Relaxed point defects in CaGaSnN3 (Cc)

Each is one defect in a periodic cell, named by the atoms that it adds and removes. Nearby atoms may have rearranged, and its site needn't be the most stable one. Unless it was free, the lattice is the bulk crystal's, which may come from another functional.

N in place of one Ga atom (Ca12Ga11N37Sn12, charge -4), loosely relaxed in r2SCAN:
72
Lattice="10.5965 0 0.0447 0.011 0 -10.8113 5.3038 9.141 -5.3833" pbc="T T T"
N 7.227 8.233 -14.061
N 13.797 8.311 -13.948
N 10.642 7.72 -13.709
Ga 12.409 7.012 -13.356
Ca 5.244 7.143 -13.404
Sn 8.741 7.068 -13.311
Ca 10.741 4.25 -13.084
N 12.877 6.863 -11.481
N 3.248 3.682 -11.389
N 6.879 3.891 -11.349
N 8.609 1.045 -11.233
N 8.5 6.961 -11.247
N 5.488 0.999 -10.955
N 5.359 7.392 -10.968
N 10.211 4.015 -10.877
Sn 3.614 1.831 -10.666
Ca 10.777 1.9 -10.668
Ca 10.675 7.898 -10.717
Ga 7.053 2.093 -10.608
Sn 8.488 4.954 -10.615
Ca 4.874 5.078 -10.577
Ga 7.078 8.15 -10.599
Sn 14.137 8.29 -10.576
N 12.149 6.205 -10.434
N 12.927 5.971 -9.354
N 7.325 2.291 -8.678
N 7.24 8.304 -8.662
N 3.438 1.847 -8.584
Ca 10.846 4.432 -8.571
N 8.429 5.187 -8.538
N 13.848 8.473 -8.498
N 10.803 1.868 -8.247
N 5.224 4.785 -8.162
N 10.608 7.827 -8.21
Ca 5.502 0.926 -8.081
Ca 5.234 7.161 -8.081
Sn 3.25 3.941 -7.984
Ga 1.869 0.896 -7.94
Sn 8.883 1.175 -7.931
Ga 6.986 4.029 -7.871
Sn 8.71 7.112 -7.877
Ga 12.432 7.2 -7.914
N 2.087 0.739 -6.006
N 12.731 6.852 -6.025
N 7.244 3.873 -5.941
N 8.719 1.152 -5.843
N 3.239 3.814 -5.796
N 10.677 4.516 -5.847
N 8.472 6.94 -5.813
N 5.494 1.141 -5.621
N 5.319 7.399 -5.646
Ca 10.857 2.196 -5.477
Ca 5.237 5.025 -5.485
Ca 10.649 7.822 -5.359
Sn 3.615 1.879 -5.247
Ga 7.126 2.106 -5.184
Sn 8.797 4.974 -5.2
Ga 12.42 5.075 -5.226
Ga 7.046 8.11 -5.191
Sn 14.074 8.192 -5.218
N 12.644 5.245 -3.299
N 3.372 1.971 -3.191
N 7.301 2.302 -3.243
N 5.297 4.865 -3.061
N 8.543 5.086 -3.101
N 10.808 1.954 -2.932
Ca 5.458 0.996 -2.588
Sn 3.507 3.974 -2.57
Ga 1.829 0.953 -2.533
Sn 8.91 1.266 -2.495
Ga 6.944 4.054 -2.495
N 2.081 0.677 -0.618

N in place of one Ga atom (Ca12Ga11N37Sn12, charge +3, atomic moments summing to 0.7 μB), loosely relaxed in r2SCAN:
72
Lattice="10.5965 0 0.0447 0.011 0 -10.8113 5.3038 9.141 -5.3833" pbc="T T T"
N 7.331 8.371 -14.116
N 13.793 8.148 -13.908
N 10.676 7.877 -13.553
Ca 5.369 7.142 -13.537
Ga 12.34 6.986 -13.321
Sn 8.759 7.152 -13.338
N 7.601 3.79 -11.415
N 3.526 3.823 -11.311
N 8.515 7.047 -11.27
N 8.604 0.872 -11.22
N 12.532 6.577 -11.109
N 5.351 7.332 -11.072
N 5.439 1.251 -11.044
Ca 5.528 5.01 -10.823
Ca 10.604 8.171 -10.833
Sn 3.515 1.847 -10.677
Ca 10.667 2.041 -10.729
N 11.094 4.756 -10.737
Ga 7.167 2.051 -10.597
Sn 8.821 5.163 -10.562
Ga 7.038 8.201 -10.613
Sn 14.119 8.026 -10.534
N 12.052 5.574 -10.312
N 12.515 5.462 -9.01
N 3.169 2.135 -8.653
N 7.313 2.232 -8.684
N 7.281 8.345 -8.699
N 8.588 5.184 -8.529
N 13.883 8.22 -8.497
N 5.381 4.828 -8.383
N 10.649 7.924 -8.406
N 10.606 1.801 -8.291
Sn 3.502 4.096 -8.149
Ca 5.332 1.135 -8.05
Ca 5.38 7.153 -7.973
Ga 1.723 0.968 -7.949
Sn 8.756 0.99 -7.931
Ga 7.102 3.985 -7.921
Ca 10.692 4.131 -7.916
Sn 8.798 7.202 -7.935
Ga 12.343 7.206 -7.917
N 3.13 3.996 -6.092
N 1.946 0.806 -6.028
N 7.327 3.829 -6.004
N 12.579 6.885 -6.028
N 8.41 0.78 -5.879
N 8.551 7.052 -5.88
N 5.303 1.363 -5.62
N 10.636 4.302 -5.488
N 5.359 7.26 -5.519
Ca 5.302 4.898 -5.369
Ca 10.548 1.921 -5.321
Sn 3.401 2.05 -5.323
Sn 8.752 5.082 -5.251
Ca 10.655 8.051 -5.272
Ga 7.061 2.071 -5.212
Ga 12.37 5.131 -5.239
Sn 14.087 8.036 -5.192
Ga 7.057 8.16 -5.218
N 3.173 2.152 -3.253
N 7.345 2.228 -3.295
N 12.669 5.286 -3.294
N 8.53 5.211 -3.188
N 10.646 1.844 -2.831
Ca 10.65 4.177 -2.81
N 5.416 4.761 -2.837
Ca 5.323 1.144 -2.726
Ga 1.749 0.978 -2.561
Sn 3.515 4.067 -2.569
Sn 8.8 1.054 -2.477
Ga 7.167 3.983 -2.525
N 1.948 0.788 -0.627

N in place of one Ga atom (Ca12Ga11N37Sn12, charge +1, atomic moments summing to 0.7 μB), loosely relaxed in r2SCAN:
72
Lattice="10.5965 0 0.0447 0.011 0 -10.8113 5.3038 9.141 -5.3833" pbc="T T T"
N 7.31 8.342 -14.104
N 13.78 8.167 -13.906
Ca 5.342 7.123 -13.54
N 10.674 7.84 -13.55
Ga 12.356 6.955 -13.259
Sn 8.753 7.137 -13.316
N 7.532 3.794 -11.407
N 8.479 7.035 -11.255
N 8.664 0.91 -11.208
N 3.507 3.847 -11.227
N 12.499 6.656 -11.152
N 5.324 7.338 -11.07
N 5.488 1.136 -10.997
N 11.1 4.723 -10.849
Ca 5.482 4.983 -10.812
Ca 10.57 8.147 -10.803
Sn 3.588 1.896 -10.712
Ca 10.772 2.102 -10.741
Ga 7.163 2.037 -10.602
Sn 8.858 5.124 -10.578
Ga 7.017 8.195 -10.616
Sn 14.076 8.021 -10.547
N 12.022 5.588 -10.354
N 12.427 5.5 -9.021
N 3.225 2.082 -8.657
N 7.332 2.241 -8.681
N 7.252 8.344 -8.694
N 8.572 5.184 -8.528
N 13.86 8.24 -8.501
N 5.371 4.83 -8.358
N 10.61 7.955 -8.372
N 10.64 1.813 -8.297
Sn 3.453 4.103 -8.268
Ca 5.359 1.101 -8.078
Ga 1.759 0.964 -7.955
Ca 5.346 7.152 -7.988
Sn 8.783 1.008 -7.933
Ga 7.091 3.996 -7.921
Ca 10.682 4.151 -7.919
Sn 8.768 7.191 -7.932
Ga 12.313 7.204 -7.934
N 3.11 3.987 -6.157
N 1.953 0.807 -6.023
N 7.316 3.826 -5.994
N 12.589 6.891 -6.039
N 8.441 0.807 -5.876
N 8.526 7.026 -5.873
N 5.309 1.344 -5.635
N 10.643 4.32 -5.5
N 5.349 7.274 -5.537
Ca 5.264 4.898 -5.406
Ca 10.572 1.941 -5.311
Sn 3.414 2.069 -5.335
Ca 10.645 7.989 -5.25
Ga 7.057 2.064 -5.21
Sn 8.748 5.063 -5.228
Ga 12.399 5.129 -5.234
Sn 14.079 8.06 -5.191
Ga 7.054 8.165 -5.218
N 3.188 2.162 -3.26
N 7.344 2.228 -3.289
N 12.72 5.282 -3.301
N 8.558 5.186 -3.161
N 5.415 4.771 -2.926
N 10.665 1.863 -2.832
Ca 5.324 1.152 -2.678
Ca 10.71 4.207 -2.727
Ga 1.773 0.986 -2.555
Sn 8.816 1.071 -2.471
Ga 7.136 3.995 -2.522
Sn 3.536 4.058 -2.446
N 2.004 0.779 -0.628

N in place of one Ga atom (Ca12Ga11N37Sn12, charge -1, atomic moments summing to 0.7 μB), loosely relaxed in r2SCAN:
72
Lattice="10.5965 0 0.0447 0.011 0 -10.8113 5.3038 9.141 -5.3833" pbc="T T T"
N 7.37 8.281 -14.081
N 13.806 8.243 -13.971
N 10.685 7.794 -13.667
Ca 5.347 7.195 -13.508
Ga 12.408 7.031 -13.345
Sn 8.818 7.051 -13.311
Ca 10.811 4.146 -12.997
N 7.042 3.835 -11.395
N 12.767 6.999 -11.37
N 8.505 0.919 -11.273
N 3.367 3.865 -11.344
N 8.541 6.941 -11.25
N 5.398 7.383 -11.042
N 5.403 1.101 -10.842
N 10.251 3.84 -10.793
Sn 3.539 1.97 -10.674
Ca 5.215 5.044 -10.67
N 12.107 6.01 -10.694
Ca 10.59 8.039 -10.66
Ca 10.686 1.712 -10.646
Ga 7.06 2.074 -10.594
Sn 8.614 4.923 -10.624
Ga 7.122 8.15 -10.61
Sn 14.225 8.252 -10.544
N 12.109 5.902 -9.421
N 7.327 2.267 -8.666
N 7.321 8.331 -8.687
N 3.254 2.067 -8.597
N 8.462 5.202 -8.553
N 13.917 8.346 -8.503
Ca 10.686 4.137 -8.424
N 10.714 1.705 -8.218
N 5.339 4.846 -8.207
N 10.609 8.006 -8.167
Ca 5.377 1.016 -8.14
Sn 3.448 4.05 -7.973
Ca 5.377 7.207 -7.996
Ga 12.384 7.27 -7.966
Ga 1.833 0.896 -7.907
Sn 8.805 1.071 -7.919
Ga 7.084 4.01 -7.859
Sn 8.771 7.124 -7.89
N 12.689 6.825 -6.094
N 2.078 0.759 -5.993
N 7.306 3.85 -5.938
N 3.231 3.907 -5.886
N 8.602 1.014 -5.848
N 10.693 4.404 -5.835
N 8.516 6.941 -5.834
N 5.419 1.215 -5.667
N 5.364 7.418 -5.576
Ca 10.756 2.087 -5.415
Ca 5.321 5.029 -5.435
Ca 10.651 7.923 -5.355
Sn 3.559 1.959 -5.257
Ga 7.08 2.084 -5.192
Sn 8.847 4.981 -5.201
Ga 12.38 5.086 -5.217
Ga 7.13 8.144 -5.195
Sn 14.06 8.1 -5.235
N 7.293 2.251 -3.266
N 12.639 5.279 -3.287
N 3.288 2.11 -3.214
N 8.633 5.07 -3.109
N 5.376 4.875 -3.047
N 10.735 1.846 -2.927
Ga 1.828 0.97 -2.551
Ca 5.358 1.156 -2.489
Sn 8.853 1.187 -2.494
Ga 7.036 4.032 -2.522
Sn 3.545 4.078 -2.546
N 2.103 0.723 -0.641

N in place of one Ga atom (Ca12Ga11N37Sn12, charge -3, atomic moments summing to 0.7 μB), loosely relaxed in r2SCAN:
72
Lattice="10.5965 0 0.0447 0.011 0 -10.8113 5.3038 9.141 -5.3833" pbc="T T T"
N 7.232 8.228 -14.066
N 13.798 8.302 -13.961
N 10.641 7.731 -13.686
Ga 12.406 7.019 -13.353
Ca 5.252 7.128 -13.422
Sn 8.74 7.062 -13.318
Ca 10.741 4.227 -13.11
N 12.867 6.935 -11.468
N 3.255 3.706 -11.375
N 6.917 3.88 -11.357
N 8.489 6.951 -11.26
N 8.607 1.025 -11.239
N 5.375 7.379 -10.978
N 5.478 1.012 -10.949
N 10.254 4.035 -10.882
Sn 3.602 1.845 -10.662
Ca 10.776 1.903 -10.667
Ca 10.617 7.926 -10.727
Ga 7.053 2.084 -10.611
Sn 8.516 4.949 -10.621
Ca 4.928 5.058 -10.578
Ga 7.086 8.149 -10.599
Sn 14.178 8.267 -10.556
N 12.159 6.283 -10.408
N 12.932 6.041 -9.337
N 7.333 2.28 -8.684
N 7.245 8.297 -8.664
N 3.418 1.853 -8.582
Ca 10.85 4.412 -8.553
N 8.448 5.182 -8.543
N 13.848 8.475 -8.502
N 10.782 1.841 -8.241
N 5.247 4.765 -8.159
N 10.598 7.849 -8.21
Ca 5.485 0.943 -8.079
Ca 5.243 7.139 -8.073
Sn 3.262 3.947 -7.987
Ga 1.863 0.886 -7.937
Sn 8.87 1.154 -7.935
Ga 7.012 4.019 -7.874
Sn 8.711 7.107 -7.877
Ga 12.412 7.242 -7.898
N 2.079 0.74 -6.004
N 12.716 6.868 -6.021
N 8.683 1.087 -5.852
N 7.278 3.848 -5.947
N 3.235 3.827 -5.809
N 10.683 4.501 -5.833
N 8.47 6.939 -5.818
N 5.475 1.149 -5.613
N 5.32 7.39 -5.645
Ca 10.832 2.173 -5.482
Ca 5.258 5.004 -5.49
Ca 10.635 7.841 -5.346
Sn 3.596 1.894 -5.245
Ga 7.116 2.09 -5.184
Sn 8.804 4.979 -5.207
Ga 12.421 5.081 -5.223
Ga 7.047 8.112 -5.194
Sn 14.081 8.178 -5.222
N 12.644 5.259 -3.296
N 3.341 1.994 -3.192
N 7.3 2.293 -3.249
N 5.305 4.848 -3.064
N 8.55 5.083 -3.113
N 10.784 1.92 -2.932
Ca 5.428 1.02 -2.587
Sn 3.505 3.987 -2.559
Ga 1.824 0.945 -2.533
Sn 8.893 1.262 -2.491
Ga 6.956 4.048 -2.501
N 2.078 0.681 -0.619

N in place of one Sn atom (Ca12Ga12N37Sn11, charge +1), loosely relaxed in r2SCAN:
72
Lattice="10.5965 0 0.0447 0.011 0 -10.8113 5.3038 9.141 -5.3833" pbc="T T T"
N 7.327 8.257 -14.095
N 13.716 8.289 -13.96
N 5.403 4.896 -13.677
Ca 5.253 7.254 -13.496
N 10.573 7.764 -13.521
Sn 8.707 6.983 -13.298
Ga 12.379 7.014 -13.266
Ca 10.642 4.175 -13.15
N 12.655 6.875 -11.356
N 8.578 1.025 -11.287
N 3.382 3.954 -11.309
N 7.546 4.234 -11.225
N 8.241 6.55 -11.12
N 5.468 1.282 -11.038
N 5.284 7.425 -11.039
N 10.835 4.189 -10.841
Ca 5.304 5.11 -10.752
Ca 10.588 7.804 -10.769
Ca 10.731 1.936 -10.706
Sn 3.571 2.006 -10.663
Ga 7.147 2.092 -10.552
Ga 12.461 5.061 -10.597
Ga 6.94 8.194 -10.557
Sn 14.021 8.164 -10.575
N 7.992 5.327 -10.528
N 8.173 5.256 -9.181
N 7.316 2.226 -8.659
N 12.699 5.318 -8.658
N 7.227 8.349 -8.675
N 3.303 2.072 -8.588
Ca 10.569 4.215 -8.453
N 13.756 8.305 -8.514
N 5.317 4.851 -8.297
N 10.616 7.759 -8.342
N 10.719 1.752 -8.234
Ga 1.844 0.908 -7.953
Ca 5.38 0.988 -7.979
Ga 6.965 3.964 -7.983
Sn 8.718 7.14 -8.039
Ca 5.24 7.207 -8.006
Sn 8.825 1.072 -7.881
Sn 3.463 4.043 -7.919
Ga 12.368 7.032 -7.864
N 7.317 3.862 -6.069
N 2.157 0.674 -6.036
N 8.444 6.925 -5.992
N 12.565 6.934 -5.931
N 8.592 1.001 -5.813
N 3.254 3.92 -5.846
N 10.693 4.38 -5.849
N 5.298 7.416 -5.572
N 5.435 1.157 -5.528
Ca 10.768 2.052 -5.439
Ca 5.356 5.048 -5.362
Sn 8.847 4.994 -5.308
Ca 10.553 8.016 -5.315
Sn 3.563 1.947 -5.225
Ga 7.102 2.111 -5.198
Ga 12.361 5.121 -5.206
Ga 7.068 8.146 -5.234
Sn 14.016 8.18 -5.206
N 8.581 5.108 -3.252
N 12.601 5.261 -3.267
N 3.31 2.09 -3.167
N 7.322 2.333 -3.23
N 10.717 1.833 -2.922
Ca 5.432 1.006 -2.702
Sn 3.518 4.075 -2.561
Ga 1.806 0.995 -2.513
Sn 8.839 1.128 -2.544
Ga 7.103 4.113 -2.54
N 2.109 0.758 -0.6

N in place of one Sn atom (Ca12Ga12N37Sn11, charge +3), loosely relaxed in r2SCAN:
72
Lattice="10.5965 0 0.0447 0.011 0 -10.8113 5.3038 9.141 -5.3833" pbc="T T T"
N 7.341 8.28 -14.056
N 13.794 8.25 -13.977
Ca 5.318 7.157 -13.519
N 10.621 7.797 -13.502
Sn 8.746 7.031 -13.251
Ga 12.414 7.044 -13.281
N 7.578 3.775 -11.506
N 3.238 3.926 -11.318
N 12.646 6.927 -11.346
N 5.355 7.321 -11.052
N 5.404 1.278 -11.045
N 8.356 6.633 -11.014
Ca 5.533 4.965 -10.882
Ca 10.587 2.034 -10.756
Ca 10.632 8.049 -10.784
N 8.666 4.214 -10.723
Sn 3.514 1.958 -10.637
Ga 7.146 2.006 -10.645
Sn 14.14 8.167 -10.611
Ga 12.878 5.31 -10.476
Ga 7.002 8.144 -10.53
N 8.592 5.475 -10.272
N 8.534 5.452 -8.896
N 7.36 2.249 -8.741
N 3.287 2.082 -8.579
N 12.586 5.254 -8.639
N 13.885 8.219 -8.553
N 7.251 8.391 -8.64
N 5.366 4.798 -8.433
N 10.73 7.939 -8.374
N 10.728 1.837 -8.299
Ca 5.398 1.061 -8.034
Sn 8.842 1.062 -7.97
Ga 7.059 3.991 -8.031
Ca 10.557 4.178 -7.96
Ca 5.353 7.125 -8.008
Sn 8.846 7.343 -7.957
Ga 1.825 0.925 -7.949
Sn 3.527 4.03 -7.94
Ga 12.398 7.103 -7.897
N 7.389 3.879 -6.126
N 2.115 0.668 -6.027
N 12.611 6.897 -5.985
N 8.601 0.955 -5.908
N 3.256 3.931 -5.887
N 8.577 7.069 -5.926
N 5.416 1.283 -5.62
N 10.682 4.319 -5.524
N 5.387 7.277 -5.54
Ca 10.732 1.928 -5.377
Ga 7.143 2.099 -5.279
Ca 5.389 4.93 -5.308
Sn 8.791 5.11 -5.308
Sn 3.521 1.954 -5.25
Ga 12.439 5.141 -5.219
Ca 10.679 8.059 -5.246
Sn 14.113 8.064 -5.22
Ga 7.081 8.164 -5.196
N 7.386 2.252 -3.364
N 8.527 5.179 -3.259
N 12.674 5.311 -3.278
N 3.245 2.106 -3.186
Ca 10.647 4.182 -2.957
N 10.68 1.874 -2.834
N 5.414 4.773 -2.815
Ca 5.418 1.139 -2.694
Ga 7.164 3.989 -2.603
Sn 3.511 4.061 -2.577
Ga 1.765 1.013 -2.486
Sn 8.828 1.054 -2.546
N 1.957 0.822 -0.545
N 8.585 0.878 -0.483

N in place of one Sn atom (Ca12Ga12N37Sn11, charge -1), loosely relaxed in r2SCAN:
72
Lattice="10.5965 0 0.0447 0.011 0 -10.8113 5.3038 9.141 -5.3833" pbc="T T T"
N 7.411 8.377 -14.154
N 13.867 8.194 -13.927
N 10.694 7.763 -13.793
N 5.467 4.866 -13.643
Ca 5.42 7.239 -13.487
Ga 12.408 7.021 -13.314
Sn 8.808 7.158 -13.201
Ca 10.624 4.238 -13.111
N 12.681 6.853 -11.392
N 8.512 0.932 -11.267
N 3.481 4.005 -11.266
N 8.599 7.417 -11.213
N 7.503 3.852 -11.146
N 5.375 7.43 -11.052
N 5.37 1.213 -11.049
Ca 10.676 1.882 -10.757
N 10.929 4.104 -10.836
Sn 3.527 2.031 -10.654
Ca 5.481 5.125 -10.72
Ca 10.714 7.961 -10.695
Ga 7.054 8.34 -10.673
Ga 12.507 5.069 -10.601
Sn 14.096 8.096 -10.606
Ga 7.044 1.971 -10.522
N 8.217 4.8 -10.472
N 8.167 4.917 -9.146
N 12.689 5.332 -8.661
N 7.239 8.396 -8.726
N 7.191 2.07 -8.604
N 3.244 2.15 -8.59
Ca 10.581 4.184 -8.473
N 13.809 8.254 -8.535
N 10.618 1.769 -8.323
N 5.357 4.846 -8.259
N 10.639 7.806 -8.26
Sn 8.721 7.076 -8.24
Ca 5.241 0.926 -8.006
Ga 1.763 1.005 -7.96
Ca 5.326 7.215 -8.017
Sn 8.784 1.008 -7.882
Ga 6.953 3.845 -7.925
Sn 3.481 4.099 -7.909
Ga 12.394 7.038 -7.861
N 8.388 6.904 -6.129
N 1.901 1.003 -6.018
N 7.363 3.821 -6.024
N 12.605 6.918 -5.936
N 8.531 0.929 -5.813
N 3.3 4.014 -5.836
N 10.672 4.44 -5.811
N 5.348 7.404 -5.587
N 5.37 1.239 -5.547
Ca 10.526 7.96 -5.444
Ca 10.587 2.136 -5.346
Ca 5.418 5.043 -5.346
Sn 8.821 5.067 -5.256
Ga 7.115 8.174 -5.27
Sn 3.488 2.024 -5.241
Ga 7.074 2.088 -5.183
Ga 12.37 5.131 -5.188
Sn 14.06 8.116 -5.178
N 3.277 2.142 -3.171
N 7.315 2.292 -3.225
N 8.554 5.214 -3.175
N 12.619 5.236 -3.249
N 10.665 1.859 -2.849
Ca 5.352 1.053 -2.676
Ga 1.793 1.015 -2.53
Sn 8.804 1.072 -2.517
Sn 3.556 4.108 -2.525
Ga 7.174 4.062 -2.46
N 2.08 0.802 -0.626

N in place of one Sn atom (Ca12Ga12N37Sn11, charge -3), loosely relaxed in r2SCAN:
72
Lattice="10.5965 0 0.0447 0.011 0 -10.8113 5.3038 9.141 -5.3833" pbc="T T T"
N 7.383 8.447 -14.087
N 13.838 8.179 -13.916
N 10.631 7.761 -13.758
Ca 5.405 7.28 -13.469
Ga 12.349 7.049 -13.289
Sn 8.743 7.106 -13.24
Ca 10.601 4.23 -12.917
N 7.271 3.661 -11.388
N 8.385 0.893 -11.28
N 3.756 4.183 -11.262
N 12.586 6.938 -11.348
N 8.445 7.132 -11.243
N 5.147 1.2 -10.961
N 5.356 7.515 -11.032
N 11.426 3.852 -10.812
N 8.47 4.074 -10.805
Ca 10.573 1.857 -10.714
Sn 3.345 2.222 -10.656
Ga 6.864 1.898 -10.566
Ga 12.71 5.151 -10.584
Ca 5.766 5.254 -10.625
Ca 10.541 7.951 -10.613
Sn 14.062 8.132 -10.581
Ga 7.105 8.334 -10.617
N 8.531 4.209 -9.529
N 12.792 5.45 -8.651
N 7.36 8.482 -8.691
N 7.07 1.986 -8.632
N 3.162 2.272 -8.568
Ca 10.724 4.181 -8.484
N 13.856 8.287 -8.511
N 10.564 1.754 -8.276
N 5.465 4.926 -8.218
N 10.659 7.918 -8.153
Ca 5.092 0.926 -8.083
Ga 7.088 3.853 -8.071
Sn 8.737 6.95 -8.065
Ca 5.41 7.331 -8.019
Sn 8.708 1.009 -7.893
Ga 1.73 1.062 -7.908
Sn 3.557 4.196 -7.892
Ga 12.391 7.129 -7.834
N 7.441 3.796 -6.123
N 1.933 1.006 -5.977
N 12.606 6.91 -5.908
N 8.429 6.992 -5.881
N 8.496 0.94 -5.83
N 3.345 4.084 -5.817
N 10.707 4.417 -5.808
N 5.301 1.23 -5.617
N 5.361 7.489 -5.588
Ca 5.523 5.116 -5.469
Ca 10.526 7.99 -5.438
Ga 7.017 2.076 -5.255
Ca 10.558 2.122 -5.339
Sn 8.85 5.063 -5.255
Sn 3.483 2.097 -5.211
Ga 12.369 5.142 -5.15
Sn 14.049 8.109 -5.171
Ga 7.13 8.255 -5.199
N 7.199 2.245 -3.313
N 8.556 5.137 -3.175
N 12.563 5.256 -3.196
N 3.231 2.251 -3.145
N 5.458 4.937 -3.04
N 10.591 1.898 -2.83
Ca 5.23 1.079 -2.583
Ga 1.757 1.073 -2.515
Sn 8.719 1.115 -2.521
Ga 7.087 4.02 -2.547
Sn 3.599 4.216 -2.531
N 2.005 0.859 -0.605

N in place of one Sn atom (Ca12Ga12N37Sn11, charge -5), loosely relaxed in r2SCAN:
72
Lattice="10.5965 0 0.0447 0.011 0 -10.8113 5.3038 9.141 -5.3833" pbc="T T T"
N 7.31 8.42 -14.094
N 13.833 8.141 -13.871
N 10.62 7.828 -13.687
Ga 12.328 7.027 -13.251
Sn 8.721 7.1 -13.283
Ca 5.372 7.23 -13.302
Ca 10.616 4.044 -12.994
N 8.847 3.182 -11.927
N 7.512 3.539 -11.599
N 12.55 6.936 -11.311
N 8.35 7.07 -11.287
N 8.18 0.704 -11.171
N 3.933 4.261 -11.249
N 5.332 7.506 -10.892
N 5.049 1.232 -10.821
N 11.748 3.649 -10.844
Ca 10.437 1.829 -10.732
Sn 3.163 2.346 -10.667
Ca 10.491 7.992 -10.701
Ga 6.824 1.996 -10.594
Ga 12.836 5.158 -10.588
Ga 7.078 8.361 -10.627
Sn 14.014 8.173 -10.516
Ca 6.692 5.353 -10.449
N 7.389 8.404 -8.706
N 7.14 2.215 -8.648
N 3.12 2.297 -8.555
N 8.5 5.113 -8.633
N 12.765 5.459 -8.65
Ca 10.702 4.158 -8.498
N 13.742 8.41 -8.468
N 10.534 1.749 -8.266
Ca 5.125 1.062 -8.198
N 10.609 7.869 -8.226
N 5.464 4.98 -8.113
Ca 5.288 7.402 -8.121
Sn 8.651 1.017 -7.953
Sn 8.738 7.02 -7.976
Ga 1.719 1.064 -7.933
Sn 3.57 4.22 -7.906
Ga 7.147 3.995 -7.846
Ga 12.377 7.151 -7.833
N 1.948 0.989 -5.997
N 8.429 0.926 -5.896
N 7.344 3.795 -5.939
N 12.533 6.844 -5.905
N 8.448 6.986 -5.883
N 3.301 4.065 -5.829
N 10.682 4.345 -5.806
N 5.258 1.223 -5.73
N 5.322 7.505 -5.681
Ca 5.449 5.154 -5.497
Ca 10.517 2.036 -5.403
Sn 8.84 5.027 -5.255
Ca 10.551 8.042 -5.333
Ga 6.958 2.031 -5.23
Sn 3.486 2.099 -5.211
Ga 7.071 8.24 -5.215
Ga 12.332 5.087 -5.146
Sn 14.006 8.009 -5.141
N 7.077 2.21 -3.342
N 5.413 4.994 -3.153
N 8.536 5.175 -3.223
N 12.564 5.255 -3.194
N 3.273 2.234 -3.134
N 10.667 1.698 -3.047
Ga 7.017 4.026 -2.626
Ga 1.775 1.025 -2.535
Sn 3.632 4.234 -2.501
Ca 5.245 1.075 -2.442
Sn 8.703 1.343 -2.362
N 1.979 0.812 -0.634

N in place of one Sn atom (Ca12Ga12N37Sn11, charge +2, atomic moments summing to 0.7 μB), loosely relaxed in r2SCAN:
72
Lattice="10.5965 0 0.0447 0.011 0 -10.8113 5.3038 9.141 -5.3833" pbc="T T T"
N 7.347 8.289 -14.054
N 13.819 8.229 -13.962
Ca 5.341 7.135 -13.513
N 10.629 7.8 -13.545
Ga 12.407 7.042 -13.289
Sn 8.751 7.038 -13.224
N 7.606 3.8 -11.46
N 12.652 6.927 -11.35
N 3.221 3.919 -11.314
N 5.405 1.294 -11.028
N 8.946 4.291 -10.996
N 8.46 6.709 -11.032
N 5.366 7.311 -11.048
Ca 5.575 4.953 -10.862
Ca 10.543 2.093 -10.775
Ca 10.636 8.03 -10.769
Sn 3.502 1.957 -10.628
Ga 7.163 2.059 -10.64
Sn 14.151 8.16 -10.614
Ga 12.878 5.31 -10.473
Ga 7.024 8.133 -10.539
N 8.778 5.477 -10.348
N 8.49 5.396 -8.965
N 7.37 2.232 -8.729
N 3.281 2.084 -8.566
N 12.581 5.253 -8.636
N 13.875 8.213 -8.553
N 7.236 8.392 -8.642
N 5.351 4.786 -8.418
N 10.726 1.84 -8.319
N 10.699 7.913 -8.342
Ca 5.402 1.058 -8.053
Ga 7.077 4 -8.069
Sn 8.856 1.052 -7.963
Ca 10.522 4.186 -8.007
Ca 5.349 7.112 -8.014
Sn 8.801 7.274 -7.987
Ga 1.812 0.931 -7.944
Sn 3.512 4.03 -7.92
Ga 12.385 7.092 -7.884
N 7.391 3.875 -6.147
N 2.085 0.688 -6.016
N 12.608 6.889 -5.968
N 8.618 0.955 -5.898
N 3.246 3.933 -5.862
N 8.55 7.06 -5.941
N 5.415 1.273 -5.626
N 10.662 4.334 -5.576
N 5.384 7.265 -5.542
Ca 10.73 1.981 -5.327
Ga 7.144 2.101 -5.287
Ca 5.401 4.917 -5.297
Sn 8.783 5.106 -5.301
Ca 10.655 8.057 -5.282
Sn 3.519 1.947 -5.246
Ga 12.396 5.128 -5.192
Sn 14.113 8.061 -5.213
Ga 7.075 8.166 -5.193
N 7.378 2.249 -3.368
N 8.469 5.202 -3.274
N 3.247 2.093 -3.179
N 12.609 5.279 -3.248
N 10.669 1.895 -2.809
N 5.395 4.753 -2.807
Ca 5.411 1.127 -2.679
Ca 10.542 4.222 -2.743
Sn 3.487 4.055 -2.573
Ga 1.757 1.01 -2.478
Sn 8.819 1.05 -2.542
Ga 7.164 3.976 -2.544
N 1.938 0.83 -0.536
N 8.57 0.869 -0.483
